Relaxed structures: Pnma HfSi(110) on Fm-3m NaCl(100)

3 cells of HfSi(110) on 8 of NaCl(100), with [1-10] along [011]; the film is strained by +0.4% and +0.3% in the plane and +0.0% along its normal. The learned potential PET-MAD placed the film on the substrate, for up to three pairs of terminations. DFT then relaxed up to 6 Å on each side of the interface, with the rest of the substrate held and the rest of the film rigid, and the same atoms of each slab alone.

The interface (56 Cl, 42 Hf, 56 Na and 42 Si atoms), relaxed in r2SCAN+rVV10:
196
Lattice="7.8509 0 0 0 15.7018 0 0 0 43.2" pbc="T T F"
Cl 1.966 1.96 6.563
Cl 5.891 1.96 6.563
Cl 1.966 5.886 6.563
Cl 5.891 5.886 6.563
Cl 1.966 9.811 6.563
Cl 5.891 9.811 6.563
Cl 1.966 13.737 6.563
Cl 5.891 13.737 6.563
Na 0.003 -0.001 6.669
Na 3.929 -0.001 6.669
Na 0.003 3.925 6.669
Na 3.929 3.925 6.669
Na 0.003 7.85 6.669
Na 3.929 7.85 6.669
Na 0.003 11.775 6.669
Na 3.929 11.775 6.669
Cl 0.003 -0.001 9.408
Cl 3.928 -0.001 9.408
Na 1.974 1.968 9.377
Na 5.899 1.968 9.377
Cl 0.003 3.925 9.408
Cl 3.928 3.925 9.408
Na 1.974 5.893 9.377
Na 5.899 5.893 9.377
Cl 0.003 7.85 9.408
Cl 3.928 7.85 9.408
Na 1.974 9.819 9.377
Na 5.899 9.819 9.377
Cl 0.003 11.776 9.408
Cl 3.928 11.776 9.408
Na 1.974 13.744 9.377
Na 5.899 13.744 9.377
Na 0 0 12.175
Na 3.926 0 12.175
Cl 1.963 1.963 12.175
Cl 5.888 1.963 12.175
Na 0 3.925 12.175
Na 3.926 3.925 12.175
Cl 1.963 5.888 12.175
Cl 5.888 5.888 12.175
Na 0 7.851 12.175
Na 3.926 7.851 12.175
Cl 1.963 9.814 12.175
Cl 5.888 9.814 12.175
Na 0 11.776 12.175
Na 3.926 11.776 12.175
Cl 1.963 13.739 12.175
Cl 5.888 13.739 12.175
Cl 0 0 14.951
Cl 3.926 0 14.951
Na 1.963 1.963 14.951
Na 5.888 1.963 14.951
Cl 0 3.925 14.951
Cl 3.926 3.925 14.951
Na 1.963 5.888 14.951
Na 5.888 5.888 14.951
Cl 0 7.851 14.951
Cl 3.926 7.851 14.951
Na 1.963 9.814 14.951
Na 5.888 9.814 14.951
Cl 0 11.776 14.951
Cl 3.926 11.776 14.951
Na 1.963 13.739 14.951
Na 5.888 13.739 14.951
Na 0 0 17.727
Na 3.926 0 17.727
Cl 1.963 1.963 17.727
Cl 5.888 1.963 17.727
Na 0 3.925 17.727
Na 3.926 3.925 17.727
Cl 1.963 5.888 17.727
Cl 5.888 5.888 17.727
Na 0 7.851 17.727
Na 3.926 7.851 17.727
Cl 1.963 9.814 17.727
Cl 5.888 9.814 17.727
Na 0 11.776 17.727
Na 3.926 11.776 17.727
Cl 1.963 13.739 17.727
Cl 5.888 13.739 17.727
Na 2.002 1.969 20.448
Na 5.887 1.965 20.402
Cl 0.019 3.94 20.439
Cl 3.938 3.957 20.471
Na 1.981 5.908 20.492
Na 5.896 5.855 20.495
Na 1.969 9.811 20.549
Na 5.899 9.818 20.514
Na 1.982 13.725 20.517
Na 5.9 13.779 20.509
Cl 0.025 15.692 20.455
Cl 3.937 15.674 20.476
Cl 7.811 7.841 20.583
Cl 3.985 7.854 20.638
Cl 3.982 11.78 20.648
Cl 7.817 11.793 20.594
Cl 5.889 1.978 23.016
Na 0.148 3.763 23.145
Na 0.17 0.196 23.174
Cl 2.038 1.987 23.173
Cl 1.975 5.829 23.193
Cl 1.99 13.803 23.247
Na 3.859 0.105 23.276
Na 3.862 3.847 23.289
Cl 1.898 9.79 23.252
Na 0.115 7.732 23.433
Na 0.136 11.884 23.44
Cl 5.996 5.513 23.529
Cl 5.97 9.838 23.51
Na 3.798 7.824 23.572
Na 3.772 11.776 23.578
Cl 6.022 14.179 23.592
Hf 6.002 4.79 26.067
Hf 5.995 9.925 26.099
Hf 5.997 15.097 26.087
Si 6.881 2.062 26.271
Si 6.912 7.36 26.368
Si 6.899 12.487 26.363
Si 3.463 4.867 26.542
Si 3.452 10.085 26.549
Si 3.458 15.316 26.538
Hf 4.314 2.127 27.171
Hf 4.314 7.364 27.226
Hf 4.31 12.575 27.221
Hf 1.227 0.832 27.602
Hf 1.234 6.068 27.622
Hf 1.234 11.29 27.642
Si 2.033 3.395 27.838
Si 2.026 13.862 27.841
Si 2.023 8.627 27.854
Si 6.511 0.776 28.301
Si 6.519 6.01 28.331
Si 6.513 11.223 28.346
Hf 7.341 3.444 28.705
Hf 7.335 13.911 28.715
Hf 7.338 8.678 28.752
Hf 4.297 4.737 29.225
Hf 4.284 9.972 29.231
Hf 4.295 15.211 29.219
Si 5.121 2.191 29.677
Si 5.12 7.424 29.702
Si 5.121 12.661 29.699
Si 1.717 4.779 29.928
Si 1.716 10.013 29.944
Si 1.716 15.254 29.924
Hf 2.519 2.128 30.361
Hf 2.517 7.357 30.37
Hf 2.517 12.596 30.367
Hf 7.341 0.808 30.853
Hf 7.345 6.04 30.865
Hf 7.347 11.277 30.874
Si 0.309 3.35 31.292
Si 0.314 8.582 31.311
Si 0.311 13.824 31.297
Si 4.726 0.753 31.595
Si 4.726 5.987 31.595
Si 4.726 11.221 31.595
Hf 5.54 3.441 32.006
Hf 5.54 8.675 32.006
Hf 5.54 13.909 32.006
Hf 2.544 4.722 32.541
Hf 2.544 9.956 32.541
Hf 2.544 15.19 32.541
Si 3.345 2.161 32.959
Si 3.345 7.395 32.959
Si 3.345 12.629 32.959
Si 7.799 4.805 33.185
Si 7.799 10.039 33.185
Si 7.799 15.273 33.185
Hf 0.764 2.1 33.667
Hf 0.764 7.334 33.667
Hf 0.764 12.568 33.667
Hf 5.601 0.825 34.143
Hf 5.601 6.059 34.143
Hf 5.601 11.293 34.143
Si 6.401 3.394 34.535
Si 6.401 8.628 34.535
Si 6.401 13.862 34.535
Si 3.049 0.767 35.021
Si 3.049 6.001 35.021
Si 3.049 11.234 35.021
Hf 3.834 3.423 35.267
Hf 3.834 8.656 35.267
Hf 3.834 13.89 35.267
Hf 0.783 4.712 35.688
Hf 0.783 9.946 35.688
Hf 0.783 15.18 35.688
Si 1.624 2.181 36.337
Si 1.624 7.415 36.337
Si 1.624 12.649 36.337
Si 6.041 4.634 36.581
Si 6.041 9.868 36.581
Si 6.041 15.102 36.581
Hf 6.888 2.031 36.679
Hf 6.888 7.265 36.679
Hf 6.888 12.499 36.679

The strained slab of Pnma HfSi(110) alone (42 Hf and 42 Si atoms), relaxed in r2SCAN+rVV10:
84
Lattice="7.8509 0 0 0 15.7018 0 0 0 24" pbc="T T F"
Si 6.957 2.039 6.838
Hf 6.093 4.681 6.755
Si 6.957 7.273 6.838
Hf 6.093 9.915 6.755
Si 6.957 12.507 6.838
Hf 6.093 15.149 6.755
Si 3.528 4.846 7.081
Si 3.528 10.079 7.081
Si 3.528 15.313 7.081
Hf 4.374 2.117 7.733
Hf 4.374 7.351 7.733
Hf 4.374 12.585 7.733
Hf 1.298 0.838 8.164
Hf 1.298 6.072 8.164
Hf 1.298 11.306 8.164
Si 2.095 3.408 8.401
Si 2.095 8.641 8.401
Si 2.095 13.876 8.401
Si 6.587 0.799 8.898
Si 6.587 6.033 8.898
Si 6.587 11.267 8.898
Hf 7.396 3.461 9.272
Hf 7.396 8.695 9.272
Hf 7.396 13.929 9.272
Hf 4.36 4.753 9.777
Hf 4.36 9.987 9.777
Hf 4.36 15.221 9.777
Si 5.176 2.203 10.24
Si 5.176 7.437 10.24
Si 5.176 12.671 10.24
Si 1.779 4.798 10.485
Si 1.779 10.032 10.485
Si 1.779 15.266 10.485
Hf 2.579 2.141 10.915
Hf 2.579 7.375 10.915
Hf 2.579 12.609 10.915
Hf 7.406 0.824 11.422
Hf 7.406 6.058 11.422
Hf 7.406 11.291 11.422
Si 0.371 3.367 11.849
Si 0.371 8.601 11.849
Si 0.371 13.835 11.849
Si 4.788 0.768 12.147
Si 4.788 6.002 12.147
Si 4.788 11.236 12.147
Hf 5.602 3.456 12.557
Hf 5.602 8.69 12.557
Hf 5.602 13.924 12.557
Hf 2.606 4.737 13.093
Hf 2.606 9.971 13.093
Hf 2.606 15.205 13.093
Si 3.407 2.176 13.511
Si 3.407 7.41 13.511
Si 3.407 12.644 13.511
Si 0.01 4.82 13.737
Si 0.01 10.054 13.737
Si 0.01 15.288 13.737
Hf 0.826 2.115 14.219
Hf 0.826 7.349 14.219
Hf 0.826 12.583 14.219
Hf 5.663 0.84 14.695
Hf 5.663 6.074 14.695
Hf 5.663 11.308 14.695
Si 6.463 3.409 15.086
Si 6.463 8.643 15.086
Si 6.463 13.877 15.086
Si 3.111 0.782 15.573
Si 3.111 6.016 15.573
Si 3.111 11.249 15.573
Hf 3.896 3.438 15.819
Hf 3.896 8.671 15.819
Hf 3.896 13.905 15.819
Hf 0.845 4.727 16.24
Hf 0.845 9.961 16.24
Hf 0.845 15.195 16.24
Si 1.687 2.196 16.889
Si 1.687 7.43 16.889
Si 1.687 12.664 16.889
Si 6.103 4.649 17.133
Si 6.103 9.883 17.133
Si 6.103 15.117 17.133
Hf 6.951 2.046 17.231
Hf 6.951 7.28 17.231
Hf 6.951 12.514 17.231

The interface (56 Cl, 42 Hf, 56 Na and 42 Si atoms), relaxed in r2SCAN+rVV10:
196
Lattice="7.8509 0 0 0 15.7018 0 0 0 44.8" pbc="T T F"
Cl 1.966 1.96 7.191
Cl 5.891 1.96 7.191
Cl 1.966 5.886 7.191
Cl 5.891 5.886 7.191
Cl 1.966 9.811 7.191
Cl 5.891 9.811 7.191
Cl 1.966 13.737 7.191
Cl 5.891 13.737 7.191
Na 0.003 -0.001 7.298
Na 3.929 -0.001 7.298
Na 0.003 3.925 7.298
Na 3.929 3.925 7.298
Na 0.003 7.85 7.298
Na 3.929 7.85 7.298
Na 0.003 11.775 7.298
Na 3.929 11.775 7.298
Cl 0.003 -0.001 10.036
Cl 3.928 -0.001 10.036
Na 1.974 1.968 10.005
Na 5.899 1.968 10.005
Cl 0.003 3.925 10.036
Cl 3.928 3.925 10.036
Na 1.974 5.893 10.005
Na 5.899 5.893 10.005
Cl 0.003 7.85 10.036
Cl 3.928 7.85 10.036
Na 1.974 9.819 10.005
Na 5.899 9.819 10.005
Cl 0.003 11.776 10.036
Cl 3.928 11.776 10.036
Na 1.974 13.744 10.005
Na 5.899 13.744 10.005
Na 0 0 12.804
Na 3.926 0 12.804
Cl 1.963 1.963 12.804
Cl 5.888 1.963 12.804
Na 0 3.925 12.804
Na 3.926 3.925 12.804
Cl 1.963 5.888 12.804
Cl 5.888 5.888 12.804
Na 0 7.851 12.804
Na 3.926 7.851 12.804
Cl 1.963 9.814 12.804
Cl 5.888 9.814 12.804
Na 0 11.776 12.804
Na 3.926 11.776 12.804
Cl 1.963 13.739 12.804
Cl 5.888 13.739 12.804
Cl 0 0 15.579
Cl 3.926 0 15.579
Na 1.963 1.963 15.579
Na 5.888 1.963 15.579
Cl 0 3.925 15.579
Cl 3.926 3.925 15.579
Na 1.963 5.888 15.579
Na 5.888 5.888 15.579
Cl 0 7.851 15.579
Cl 3.926 7.851 15.579
Na 1.963 9.814 15.579
Na 5.888 9.814 15.579
Cl 0 11.776 15.579
Cl 3.926 11.776 15.579
Na 1.963 13.739 15.579
Na 5.888 13.739 15.579
Na 0 0 18.355
Na 3.926 0 18.355
Cl 1.963 1.963 18.355
Cl 5.888 1.963 18.355
Na 0 3.925 18.355
Na 3.926 3.925 18.355
Cl 1.963 5.888 18.355
Cl 5.888 5.888 18.355
Na 0 7.851 18.355
Na 3.926 7.851 18.355
Cl 1.963 9.814 18.355
Cl 5.888 9.814 18.355
Na 0 11.776 18.355
Na 3.926 11.776 18.355
Cl 1.963 13.739 18.355
Cl 5.888 13.739 18.355
Cl 0.022 3.9 21.027
Na 5.941 5.931 20.998
Na 1.94 1.964 21.124
Na 5.927 2.002 21.144
Cl 3.948 3.904 21.059
Na 1.939 5.916 21.064
Cl 0.036 7.902 21.068
Cl 3.923 7.929 21.146
Cl 7.811 0.005 21.206
Na 1.919 9.801 21.196
Na 1.874 13.782 21.201
Cl 3.954 15.663 21.18
Na 5.948 9.776 21.258
Cl 0.009 11.77 21.291
Na 5.944 13.718 21.257
Cl 3.893 11.799 21.36
Cl 6.09 5.846 23.541
Cl 2.001 5.862 23.719
Na 3.798 0.162 23.836
Cl 1.947 2.088 23.812
Na 0.146 4.041 23.791
Na 3.93 4.078 23.777
Na 3.938 7.617 23.898
Na 3.502 11.994 24.055
Cl 6.003 2.423 24.269
Cl 6.009 13.751 24.272
Cl 6.097 9.136 24.407
Cl 1.882 9.7 24.52
Cl 1.849 14.086 24.558
Na 7.792 0.334 24.759
Na 0.216 7.416 24.767
Na 7.624 11.461 25.043
Si 4.644 5.757 26.388
Si 4.645 11.034 26.45
Si 4.596 0.468 26.499
Hf 5.359 3.091 26.861
Hf 5.356 8.428 26.901
Hf 5.356 13.618 26.863
Hf 2.406 9.695 27.263
Hf 2.382 14.866 27.317
Hf 2.439 4.449 27.404
Si 3.055 1.869 27.504
Si 3.088 7.121 27.499
Si 3.095 12.347 27.585
Si 7.647 4.475 27.789
Si 7.627 14.941 27.848
Si 7.651 9.713 27.863
Hf 0.601 1.821 28.487
Hf 0.614 7.059 28.496
Hf 0.599 12.294 28.517
Hf 5.454 5.768 28.92
Hf 5.439 0.533 28.969
Hf 5.453 11.001 28.957
Si 6.256 3.084 29.342
Si 6.263 8.308 29.363
Si 6.241 13.548 29.362
Si 2.826 0.466 29.629
Si 2.85 5.719 29.647
Si 2.835 10.935 29.628
Hf 3.648 3.128 30.055
Hf 3.65 8.37 30.052
Hf 3.637 13.604 30.081
Hf 0.612 4.434 30.518
Hf 0.614 9.665 30.525
Hf 0.602 14.899 30.527
Si 1.435 1.883 31.012
Si 1.435 7.12 31.016
Si 1.433 12.351 31.022
Si 5.868 4.492 31.279
Si 5.875 9.721 31.296
Si 5.87 14.958 31.299
Hf 6.683 1.814 31.7
Hf 6.682 7.04 31.705
Hf 6.68 12.277 31.71
Hf 3.625 0.483 32.219
Hf 3.625 5.717 32.219
Hf 3.625 10.951 32.219
Si 4.458 3.027 32.642
Si 4.458 8.261 32.642
Si 4.458 13.495 32.642
Si 1.037 0.406 32.908
Si 1.037 5.64 32.908
Si 1.037 10.874 32.908
Hf 1.863 3.103 33.376
Hf 1.863 8.337 33.376
Hf 1.863 13.571 33.376
Hf 6.688 4.383 33.867
Hf 6.688 9.617 33.867
Hf 6.688 14.851 33.867
Si 7.498 1.814 34.258
Si 7.498 7.048 34.258
Si 7.498 12.282 34.258
Si 4.081 4.457 34.551
Si 4.081 9.691 34.551
Si 4.081 14.925 34.551
Hf 4.906 1.761 35
Hf 4.906 6.995 35
Hf 4.906 12.229 35
Hf 1.909 0.503 35.416
Hf 1.909 5.737 35.416
Hf 1.909 10.971 35.416
Si 2.723 3.089 36.078
Si 2.723 8.323 36.078
Si 2.723 13.557 36.078
Si 7.262 0.472 36.373
Si 7.262 5.706 36.373
Si 7.262 10.94 36.373
Hf 0.085 3.126 36.497
Hf 0.085 8.36 36.497
Hf 0.085 13.594 36.497
Hf 5.032 4.389 36.983
Hf 5.032 9.623 36.983
Hf 5.032 14.857 36.983
Si 5.746 1.793 37.626
Si 5.746 7.027 37.626
Si 5.746 12.261 37.626

The strained slab of Pnma HfSi(110) alone (42 Hf and 42 Si atoms), relaxed in r2SCAN+rVV10:
84
Lattice="7.8509 0 0 0 15.7018 0 0 0 25.6" pbc="T T F"
Si 4.663 0.544 7.136
Si 4.663 5.778 7.136
Si 4.663 11.012 7.136
Hf 5.374 3.182 7.768
Hf 5.374 8.416 7.768
Hf 5.374 13.65 7.768
Si 3.13 1.888 8.335
Hf 2.481 4.459 8.25
Si 3.13 7.122 8.335
Hf 2.481 9.693 8.25
Si 3.13 12.356 8.335
Hf 2.481 14.927 8.25
Si 7.695 4.493 8.661
Si 7.695 9.727 8.661
Si 7.695 14.961 8.661
Hf 0.658 1.845 9.322
Hf 0.658 7.079 9.322
Hf 0.658 12.313 9.322
Hf 5.491 0.558 9.738
Hf 5.491 5.791 9.738
Hf 5.491 11.025 9.738
Si 6.317 3.1 10.192
Si 6.317 8.334 10.192
Si 6.317 13.568 10.192
Si 2.9 0.514 10.481
Si 2.9 5.748 10.481
Si 2.9 10.982 10.481
Hf 3.707 3.168 10.895
Hf 3.707 8.402 10.895
Hf 3.707 13.636 10.895
Hf 0.67 4.465 11.364
Hf 0.67 9.699 11.364
Hf 0.67 14.933 11.364
Si 1.494 1.923 11.849
Si 1.494 7.157 11.849
Si 1.494 12.391 11.849
Si 5.929 4.531 12.111
Si 5.929 9.765 12.111
Si 5.929 14.999 12.111
Hf 6.743 1.846 12.531
Hf 6.743 7.08 12.531
Hf 6.743 12.314 12.531
Hf 3.688 0.521 13.05
Hf 3.688 5.755 13.05
Hf 3.688 10.989 13.05
Si 4.521 3.065 13.473
Si 4.521 8.299 13.473
Si 4.521 13.533 13.473
Si 1.101 0.444 13.739
Si 1.101 5.677 13.739
Si 1.101 10.911 13.739
Hf 1.927 3.141 14.206
Hf 1.927 8.375 14.206
Hf 1.927 13.609 14.206
Hf 6.752 4.421 14.697
Hf 6.752 9.655 14.697
Hf 6.752 14.889 14.697
Si 7.562 1.852 15.089
Si 7.562 7.086 15.089
Si 7.562 12.32 15.089
Si 4.145 4.494 15.382
Si 4.145 9.728 15.382
Si 4.145 14.962 15.382
Hf 4.97 1.799 15.83
Hf 4.97 7.033 15.83
Hf 4.97 12.267 15.83
Hf 1.973 0.54 16.247
Hf 1.973 5.774 16.247
Hf 1.973 11.008 16.247
Si 2.787 3.127 16.909
Si 2.787 8.361 16.909
Si 2.787 13.595 16.909
Si 7.326 0.509 17.203
Si 7.326 5.743 17.203
Si 7.326 10.977 17.203
Hf 0.149 3.163 17.327
Hf 0.149 8.397 17.327
Hf 0.149 13.631 17.327
Hf 5.096 4.426 17.813
Hf 5.096 9.66 17.813
Hf 5.096 14.894 17.813
Si 5.81 1.831 18.456
Si 5.81 7.064 18.456
Si 5.81 12.298 18.456
